Relaxed crystal structures

Si3N4 (I-43d), relaxed in PBEsol:
{"group": "I-43d", "cell": {"a": 6.455}, "sites": [["Si", "12b", 0.875, 0, 0.25], ["N", "16c", 0.2807, 0.2807, 0.2807]]}

TiSi5N8 (I-4), relaxed in r2SCAN:
{"group": "I-4", "cell": {"a": 6.559, "c": 6.54}, "sites": [["Ti", "2a", 0, 0, 0], ["Si", "2d", 0, 0.5, 0.75], ["Si", "8g", 0.8815, 0.7491, 0.3772], ["N", "8g", 0.2787, 0.0339, 0.4019], ["N", "8g", 0.0364, 0.7667, 0.164]]}

TiSi11N16 (P-4), relaxed in r2SCAN:
{"group": "P-4", "cell": {"a": 6.494, "c": 6.497}, "sites": [["Ti", "1a", 0, 0, 0], ["Si", "1d", 0.5, 0.5, 0.5], ["Si", "2g", 0, 0.5, 0.7542], ["Si", "4h", 0.8738, 0.7469, 0.3808], ["Si", "4h", 0.3833, 0.2517, 0.8716], ["N", "4h", 0.2802, 0.031, 0.4008], ["N", "4h", 0.7791, 0.5343, 0.9066], ["N", "4h", 0.0317, 0.7615, 0.167], ["N", "4h", 0.5349, 0.2854, 0.6531]]}

TiSi17N24 (Pm), relaxed in r2SCAN:
{"group": "Pm", "cell": {"a": 7.664, "b": 8.786, "c": 7.623, "beta": 120.13}, "sites": [["Ti", "1a", 0.1754, 0, 0.7694], ["Si", "1a", 0.2409, 0, 0.4128], ["Si", "1a", 0.6128, 0, 0.8371], ["N", "1a", 0.3448, 0, 0.0535], ["N", "1a", 0.9796, 0, 0.3189], ["N", "1a", 0.7225, 0, 0.6852], ["N", "1a", 0.358, 0, 0.672], ["Si", "2c", 0.184, 0.3379, 0.7821], ["Si", "2c", 0.2376, 0.334, 0.4173], ["Si", "2c", 0.6008, 0.3336, 0.8369], ["N", "2c", 0.3414, 0.3344, 0.0442], ["N", "2c", 0.9766, 0.334, 0.3107], ["N", "2c", 0.7026, 0.3348, 0.6788], ["N", "2c", 0.3407, 0.334, 0.6791], ["Si", "2c", 0.8339, 0.1674, 0.244], ["Si", "2c", 0.7743, 0.1709, 0.6034], ["Si", "2c", 0.4154, 0.1684, 0.1882], ["N", "2c", 0.6822, 0.1665, 0.981], ["N", "2c", 0.03, 0.1834, 0.7053], ["N", "2c", 0.3042, 0.1685, 0.3382], ["N", "2c", 0.6746, 0.1683, 0.3438], ["Si", "1b", 0.8326, 0.5, 0.2433], ["Si", "1b", 0.7774, 0.5, 0.6077], ["Si", "1b", 0.4159, 0.5, 0.1893], ["N", "1b", 0.677, 0.5, 0.981], ["N", "1b", 0.0387, 0.5, 0.716], ["N", "1b", 0.3056, 0.5, 0.3412], ["N", "1b", 0.6761, 0.5, 0.347]]}

HfSi17N24 (Pm), relaxed in r2SCAN:
{"group": "Pm", "cell": {"a": 7.703, "b": 8.833, "c": 7.641, "beta": 120.28}, "sites": [["Hf", "1a", 0.169, 0, 0.761], ["Si", "1a", 0.2427, 0, 0.4121], ["Si", "1a", 0.6197, 0, 0.8401], ["N", "1a", 0.3455, 0, 0.0626], ["N", "1a", 0.9815, 0, 0.3318], ["N", "1a", 0.7323, 0, 0.6915], ["N", "1a", 0.3701, 0, 0.6691], ["Si", "2c", 0.1801, 0.3411, 0.7857], ["Si", "2c", 0.2342, 0.3344, 0.4199], ["Si", "2c", 0.5971, 0.3335, 0.8405], ["N", "2c", 0.3406, 0.3351, 0.0476], ["N", "2c", 0.9738, 0.3346, 0.3137], ["N", "2c", 0.6945, 0.3357, 0.6795], ["N", "2c", 0.3366, 0.3333, 0.6828], ["Si", "2c", 0.8324, 0.168, 0.2489], ["Si", "2c", 0.7699, 0.1744, 0.6049], ["Si", "2c", 0.4134, 0.169, 0.1912], ["N", "2c", 0.6839, 0.1659, 0.985], ["N", "2c", 0.0205, 0.194, 0.7037], ["N", "2c", 0.2991, 0.1703, 0.3372], ["N", "2c", 0.6716, 0.1693, 0.346], ["Si", "1b", 0.8297, 0.5, 0.2469], ["Si", "1b", 0.7733, 0.5, 0.6117], ["Si", "1b", 0.414, 0.5, 0.1935], ["N", "1b", 0.6734, 0.5, 0.9842], ["N", "1b", 0.0345, 0.5, 0.7218], ["N", "1b", 0.3022, 0.5, 0.344], ["N", "1b", 0.674, 0.5, 0.3511]]}
